Relaxed structures: Fm-3m LaN(100) on Fd-3m La2Sn2O7(100)

4 cells of LaN(100) on 1 of La2Sn2O7(100), with [01-1] along [011]; the film is strained by +1.2% and +1.2% in the plane and −0.5% along its normal. The learned potential PET-MAD placed the film on the substrate, for up to three pairs of terminations. DFT then relaxed up to 6 Å on each side of the interface, with the rest of the substrate held and the rest of the film rigid, and the same atoms of each slab alone.

The interface (50 La, 36 N, 49 O and 14 Sn atoms), relaxed in r2SCAN+rVV10:
149
Lattice="7.5693 0 0 0 7.5693 0 0 0 56" pbc="T T F"
Sn 3.788 1.858 7.516
La 7.564 5.153 7.545
O 3.788 7.557 8.076
O 7.568 7.235 8.306
O 2.194 2.33 8.555
O 5.38 2.328 8.559
O 1.998 5.298 8.599
O 5.567 5.295 8.6
O 0 3.703 9.344
La 1.86 7.494 9.642
La 5.706 7.495 9.647
Sn 1.9 3.805 9.986
Sn 5.671 3.805 9.989
O 3.785 3.799 10.791
O 3.782 7.556 11.111
O 1.6 2.229 11.28
O 5.968 2.231 11.281
O 1.589 5.351 11.31
O 5.979 5.352 11.308
O 7.565 0.002 11.669
Sn -0.001 1.875 12.541
La 3.782 1.855 12.506
La 3.783 5.716 12.53
Sn 0 5.702 12.564
O 0 3.785 13.427
O 1.554 1.554 13.905
O 6.015 1.554 13.905
O 3.785 3.785 13.905
O 1.554 6.015 13.905
O 6.015 6.015 13.905
O 3.785 0 14.383
Sn 1.892 0 15.243
Sn 5.677 0 15.243
La 1.892 3.785 15.243
La 5.677 3.785 15.243
O 0 0 16.103
O 2.23 1.554 16.581
O 5.339 1.554 16.581
O 0 3.785 16.581
O 2.23 6.015 16.581
O 5.339 6.015 16.581
O 3.785 3.785 17.059
La 0 1.892 17.919
Sn 3.785 1.892 17.919
La 0 5.677 17.919
Sn 3.785 5.677 17.919
O 3.785 0 18.779
O 0 0 19.257
O 2.23 2.23 19.257
O 5.339 2.23 19.257
O 2.23 5.339 19.257
O 5.339 5.339 19.257
O 0 3.785 19.735
La 5.621 7.565 20.536
Sn 1.896 3.788 20.598
Sn 5.659 3.788 20.559
La 1.944 7.558 20.56
O 3.782 3.786 21.51
O 5.965 2.184 21.828
O 1.631 2.147 21.886
O 1.602 5.415 21.931
O 5.919 5.388 21.894
O 3.797 7.523 22.075
O 0.015 7.563 22.348
Sn 7.564 1.871 23.076
Sn 7.497 5.733 23.157
La 3.795 5.567 23.333
La 3.885 1.902 23.351
O 0.106 3.808 23.528
O 6.048 1.658 24.462
O 5.92 5.787 24.649
O 1.345 1.761 24.722
O 1.183 5.945 24.83
O 4.021 3.683 25.107
O 3.633 7.568 25.063
La 6.416 3.677 25.427
Sn 1.726 0.078 25.623
La 4.514 6.294 26.954
La 3.51 2.604 27.178
N 1.954 0.23 27.647
N 5.8 4.057 27.818
La 0.274 5.717 27.923
La 7.51 1.953 28.012
N 1.705 3.669 27.961
N 6.086 7.48 27.975
La 2.079 0.131 30.34
La 5.581 3.988 30.306
N 0.28 5.835 30.342
La 5.694 0.139 30.38
N 0.158 1.947 30.361
La 2.006 3.904 30.407
N 3.918 2.105 30.495
N 3.929 5.88 30.569
N 1.989 0.142 32.997
N 5.774 0.142 32.997
La 0.097 2.035 32.997
La 3.881 2.035 32.997
N 1.989 3.927 32.997
N 5.774 3.927 32.997
La 0.097 5.819 32.997
La 3.881 5.819 32.997
La 1.989 0.142 35.629
La 5.774 0.142 35.629
N 0.097 2.035 35.629
N 3.881 2.035 35.629
La 1.989 3.927 35.629
La 5.774 3.927 35.629
N 0.097 5.819 35.629
N 3.881 5.819 35.629
N 1.989 0.142 38.262
N 5.774 0.142 38.262
La 0.097 2.035 38.262
La 3.881 2.035 38.262
N 1.989 3.927 38.262
N 5.774 3.927 38.262
La 0.097 5.819 38.262
La 3.881 5.819 38.262
La 1.989 0.142 40.894
La 5.774 0.142 40.894
N 0.097 2.035 40.894
N 3.881 2.035 40.894
La 1.989 3.927 40.894
La 5.774 3.927 40.894
N 0.097 5.819 40.894
N 3.881 5.819 40.894
N 1.989 0.142 43.527
N 5.774 0.142 43.527
La 0.097 2.035 43.527
La 3.881 2.035 43.527
N 1.989 3.927 43.527
N 5.774 3.927 43.527
La 0.097 5.819 43.527
La 3.881 5.819 43.527
La 1.993 0.143 46.104
La 5.778 0.143 46.104
La 1.993 3.928 46.104
La 5.778 3.928 46.104
N 0.091 2.037 46.185
N 3.876 2.037 46.185
N 0.091 5.822 46.185
N 3.876 5.822 46.185
N 1.98 0.126 48.519
N 5.765 0.126 48.519
N 1.98 3.911 48.519
N 5.765 3.911 48.519
La 0.099 2.038 48.606
La 3.884 2.038 48.606
La 0.099 5.822 48.606
La 3.884 5.822 48.606

The strained slab of Fm-3m LaN(100) alone (36 La and 36 N atoms), relaxed in r2SCAN+rVV10:
72
Lattice="7.5693 0 0 0 7.5693 0 0 0 34.56" pbc="T T F"
La 0.15 2.122 6.83
La 3.935 2.122 6.83
La 0.15 5.906 6.83
La 3.934 5.907 6.83
N 1.754 0.227 6.973
N 5.538 0.228 6.973
N 1.753 4.012 6.973
N 5.539 4.012 6.973
N 0.087 2.122 9.286
N 3.872 2.122 9.286
N 0.088 5.907 9.286
N 3.872 5.907 9.286
La 1.992 0.229 9.365
La 5.776 0.229 9.366
La 1.992 4.013 9.366
La 5.777 4.014 9.366
N 1.966 0.229 12.016
N 5.751 0.229 12.016
La 0.074 2.122 12.016
La 3.858 2.122 12.016
N 1.966 4.014 12.016
N 5.751 4.014 12.016
La 0.074 5.906 12.016
La 3.858 5.906 12.016
La 1.966 0.229 14.649
La 5.751 0.229 14.649
N 0.074 2.122 14.649
N 3.858 2.122 14.649
La 1.966 4.014 14.649
La 5.751 4.014 14.649
N 0.074 5.906 14.649
N 3.858 5.906 14.649
N 1.966 0.229 17.281
N 5.751 0.229 17.281
La 0.074 2.122 17.281
La 3.858 2.122 17.281
N 1.966 4.014 17.281
N 5.751 4.014 17.281
La 0.074 5.906 17.281
La 3.858 5.906 17.281
La 1.966 0.229 19.914
La 5.751 0.229 19.914
N 0.074 2.122 19.914
N 3.858 2.122 19.914
La 1.966 4.014 19.914
La 5.751 4.014 19.914
N 0.074 5.906 19.914
N 3.858 5.906 19.914
N 1.966 0.229 22.546
N 5.751 0.229 22.546
La 0.074 2.122 22.546
La 3.858 2.122 22.546
N 1.966 4.014 22.546
N 5.751 4.014 22.546
La 0.074 5.906 22.546
La 3.858 5.906 22.546
La 1.97 0.23 25.124
La 5.755 0.23 25.124
La 1.97 4.015 25.124
La 5.755 4.015 25.124
N 0.068 2.124 25.205
N 3.853 2.124 25.205
N 0.068 5.909 25.205
N 3.853 5.909 25.205
N 1.957 0.213 27.539
N 5.742 0.213 27.539
N 1.957 3.998 27.539
N 5.742 3.998 27.539
La 0.076 2.125 27.625
La 3.861 2.125 27.625
La 0.076 5.909 27.625
La 3.861 5.909 27.625

The interface (50 La, 36 N, 49 O and 14 Sn atoms), relaxed in r2SCAN+rVV10:
149
Lattice="7.5693 0 0 0 7.5693 0 0 0 56" pbc="T T F"
O 2.371 5.312 6.753
La 0.355 5.143 7.969
Sn 3.703 5.51 8.138
O 5.357 4.564 8.72
O 4.165 7.289 8.825
O 0.045 7.038 8.998
O 2.5 2.347 9.333
O 2.227 5.332 9.46
O 0.009 3.722 9.826
La 2.046 0.318 10.127
La 5.886 7.566 10.456
Sn 5.741 3.844 10.634
Sn 1.935 3.702 10.663
O 3.889 3.81 11.457
O 3.84 0.027 11.745
O 6.057 2.164 11.714
O 6.036 5.465 11.759
O 1.599 2.163 11.947
O 1.573 5.165 12.028
O 0.005 0 12.359
La 3.709 5.725 13.144
La 3.775 1.84 13.195
Sn 0.015 1.865 13.215
Sn 0.011 5.699 13.209
O 0 3.785 14.049
O 1.554 1.554 14.527
O 6.015 1.554 14.527
O 3.785 3.785 14.527
O 1.554 6.015 14.527
O 6.015 6.015 14.527
O 3.785 0 15.005
Sn 1.892 0 15.866
Sn 5.677 0 15.866
La 1.892 3.785 15.866
La 5.677 3.785 15.866
O 0 0 16.726
O 2.23 1.554 17.204
O 5.339 1.554 17.204
O 0 3.785 17.204
O 2.23 6.015 17.204
O 5.339 6.015 17.204
O 3.785 3.785 17.682
La 0 1.892 18.542
Sn 3.785 1.892 18.542
La 0 5.677 18.542
Sn 3.785 5.677 18.542
O 3.785 0 19.402
O 0 0 19.88
O 2.23 2.23 19.88
O 5.339 2.23 19.88
O 2.23 5.339 19.88
O 5.339 5.339 19.88
O 0 3.785 20.358
La 1.95 0.013 21.169
Sn 1.912 3.758 21.195
Sn 5.658 3.776 21.211
La 5.648 0.083 21.283
O 3.783 3.759 22.079
O 6.125 2.221 22.42
O 1.571 2.188 22.477
O 1.672 5.309 22.627
O 5.896 5.345 22.694
O 3.74 7.509 22.652
O 0.083 7.474 22.825
Sn 0.038 5.66 23.713
Sn 0.014 1.782 23.799
La 3.757 5.529 23.932
La 3.463 1.828 24.114
O 0.047 3.76 24.432
O 5.87 0.989 24.704
O 1.432 1.286 25.138
O 4.029 3.681 25.248
O 7.559 6.14 25.697
O 4.737 6.3 26.096
La 6.085 4.015 26.166
Sn 6.274 0.039 26.43
O 6.397 1.981 27.072
La 0.841 1.964 28.447
N 6.413 7.391 28.549
La 4.372 2.022 28.622
La 0.695 5.719 28.555
La 4.314 5.806 28.575
N 6.342 4.263 28.657
N 2.633 0.278 28.794
N 2.573 3.819 28.789
N 4.528 2.008 31.047
La 6.349 0.078 31.092
N 0.614 1.998 31.063
La 6.349 3.877 31.093
N 0.691 5.794 31.07
La 2.541 0.089 31.177
La 2.533 3.875 31.18
N 4.43 5.84 31.154
N 2.561 0.107 33.776
N 6.346 0.107 33.776
La 0.669 1.999 33.776
La 4.454 1.999 33.776
N 2.561 3.891 33.776
N 6.346 3.891 33.776
La 0.669 5.784 33.776
La 4.454 5.784 33.776
La 2.561 0.107 36.409
La 6.346 0.107 36.409
N 0.669 1.999 36.409
N 4.454 1.999 36.409
La 2.561 3.891 36.409
La 6.346 3.891 36.409
N 0.669 5.784 36.409
N 4.454 5.784 36.409
N 2.561 0.107 39.041
N 6.346 0.107 39.041
La 0.669 1.999 39.041
La 4.454 1.999 39.041
N 2.561 3.891 39.041
N 6.346 3.891 39.041
La 0.669 5.784 39.041
La 4.454 5.784 39.041
La 2.561 0.107 41.674
La 6.346 0.107 41.674
N 0.669 1.999 41.674
N 4.454 1.999 41.674
La 2.561 3.891 41.674
La 6.346 3.891 41.674
N 0.669 5.784 41.674
N 4.454 5.784 41.674
N 2.561 0.107 44.306
N 6.346 0.107 44.306
La 0.669 1.999 44.306
La 4.454 1.999 44.306
N 2.561 3.891 44.306
N 6.346 3.891 44.306
La 0.669 5.784 44.306
La 4.454 5.784 44.306
La 2.565 0.108 46.884
La 6.35 0.108 46.884
La 2.565 3.892 46.884
La 6.35 3.892 46.884
N 0.663 2.002 46.965
N 4.448 2.002 46.965
N 0.663 5.786 46.965
N 4.448 5.786 46.965
N 2.553 0.091 49.299
N 6.337 0.091 49.299
N 2.553 3.875 49.299
N 6.337 3.875 49.299
La 0.672 2.002 49.385
La 4.456 2.002 49.385
La 0.672 5.787 49.385
La 4.456 5.787 49.385

The interface (50 La, 36 N, 49 O and 14 Sn atoms), relaxed in r2SCAN+rVV10:
149
Lattice="7.5693 0 0 0 7.5693 0 0 0 57.6" pbc="T T F"
O 2.099 5.888 6.827
O 5.457 5.877 6.819
La 7.564 5.438 7.665
Sn 3.781 5.92 7.836
O 3.782 0.034 9.019
O 7.566 7.157 9.171
O 2.341 5.162 9.307
O 5.231 5.166 9.307
O 0 3.719 9.759
La 1.871 7.433 10.391
La 5.694 7.432 10.392
Sn 1.823 3.87 10.699
Sn 5.745 3.87 10.697
O 3.784 3.662 11.427
O 1.549 2.185 11.788
O 6.021 2.187 11.788
O 3.783 7.54 11.897
O 1.559 5.381 11.982
O 6.011 5.38 11.981
O 7.566 0.009 12.414
Sn 0 1.873 13.221
La 3.784 1.853 13.195
Sn 0 5.726 13.287
La 3.785 5.713 13.254
O 0 3.785 14.096
O 1.554 1.554 14.574
O 6.015 1.554 14.574
O 3.785 3.785 14.574
O 1.554 6.015 14.574
O 6.015 6.015 14.574
O 3.785 0 15.053
Sn 1.892 0 15.913
Sn 5.677 0 15.913
La 1.892 3.785 15.913
La 5.677 3.785 15.913
O 0 0 16.773
O 2.23 1.554 17.251
O 5.339 1.554 17.251
O 0 3.785 17.251
O 2.23 6.015 17.251
O 5.339 6.015 17.251
O 3.785 3.785 17.729
La 0 1.892 18.589
Sn 3.785 1.892 18.589
La 0 5.677 18.589
Sn 3.785 5.677 18.589
O 3.785 0 19.449
O 0 0 19.927
O 2.23 2.23 19.927
O 5.339 2.23 19.927
O 2.23 5.339 19.927
O 5.339 5.339 19.927
O 0 3.785 20.405
La 5.647 0 21.244
Sn 5.647 3.785 21.226
La 1.935 0 21.293
Sn 1.922 3.785 21.272
O 3.794 3.784 22.096
O 3.819 0 22.606
O 5.991 2.237 22.56
O 5.991 5.332 22.56
O 1.625 2.232 22.688
O 1.625 5.337 22.688
O 0.085 0 23.041
Sn 7.522 1.938 23.828
Sn 7.523 5.631 23.828
La 3.893 1.925 24.067
La 3.893 5.643 24.066
O 0.092 3.784 24.75
O 6.212 1.47 25.262
O 4.218 3.784 25.335
O 6.212 6.098 25.261
O 3.753 0 25.451
Sn 5.439 -0.001 26.562
La 6.008 3.784 26.746
O 5.362 1.644 27.689
O 5.363 5.924 27.689
La 4.513 1.87 29.936
La 4.513 5.695 29.936
La 0.759 1.86 30.008
N 6.704 3.783 30.015
La 0.759 5.705 30.008
N 2.967 3.782 30.141
N 2.872 7.567 30.189
N 6.834 7.568 30.246
N 0.857 1.925 32.508
La 6.454 3.782 32.52
N 0.858 5.642 32.507
N 4.656 1.893 32.619
La 2.703 3.782 32.553
N 4.656 5.674 32.618
La 2.692 7.566 32.574
La 6.45 7.567 32.574
La 0.828 1.89 35.192
La 4.613 1.89 35.192
N 2.72 3.782 35.192
N 6.505 3.782 35.192
La 0.828 5.674 35.192
La 4.613 5.674 35.192
N 2.72 7.567 35.192
N 6.505 7.567 35.192
N 0.828 1.89 37.824
N 4.613 1.89 37.824
La 2.72 3.782 37.824
La 6.505 3.782 37.824
N 0.828 5.674 37.824
N 4.613 5.674 37.824
La 2.72 7.567 37.824
La 6.505 7.567 37.824
La 0.828 1.89 40.457
La 4.613 1.89 40.457
N 2.72 3.782 40.457
N 6.505 3.782 40.457
La 0.828 5.674 40.457
La 4.613 5.674 40.457
N 2.72 7.567 40.457
N 6.505 7.567 40.457
N 0.828 1.89 43.089
N 4.613 1.89 43.089
La 2.72 3.782 43.089
La 6.505 3.782 43.089
N 0.828 5.674 43.089
N 4.613 5.674 43.089
La 2.72 7.567 43.089
La 6.505 7.567 43.089
La 0.828 1.89 45.722
La 4.613 1.89 45.722
N 2.72 3.782 45.722
N 6.505 3.782 45.722
La 0.828 5.674 45.722
La 4.613 5.674 45.722
N 2.72 7.567 45.722
N 6.505 7.567 45.722
La 2.724 3.783 48.299
La 6.509 3.783 48.299
La 2.724 7.568 48.299
La 6.509 7.568 48.299
N 0.822 1.892 48.38
N 4.607 1.892 48.38
N 0.822 5.677 48.38
N 4.607 5.677 48.38
N 2.712 3.766 50.714
N 6.496 3.766 50.714
N 2.712 7.551 50.714
N 6.496 7.551 50.714
La 0.831 1.893 50.801
La 4.615 1.893 50.801
La 0.831 5.677 50.801
La 4.615 5.677 50.801
